Relaxed crystal structures

HfF4 (I4/mmm), relaxed in r2SCAN:
{"group": "I4/mmm", "cell": {"a": 4.111, "c": 7.824}, "sites": [["Hf", "2a", 0, 0, 0], ["F", "4c", 0, 0.5, 0], ["F", "4e", 0, 0, 0.2476]]}

ZnSbF7 (Imma), relaxed in r2SCAN:
{"group": "Imma", "cell": {"a": 11.245, "b": 7.203, "c": 7.042}, "sites": [["Zn", "4a", 0, 0, 0], ["Sb", "4c", 0.25, 0.25, 0.25], ["F", "4e", 0, 0.25, 0.9218], ["F", "16j", 0.1321, 0.0624, 0.206], ["F", "8i", 0.2873, 0.25, 0.9926]]}

PbF2 (Fm-3m), relaxed in r2SCAN:
{"group": "Fm-3m", "cell": {"a": 5.921}, "sites": [["Pb", "4a", 0, 0, 0], ["F", "8c", 0.25, 0.25, 0.25]]}
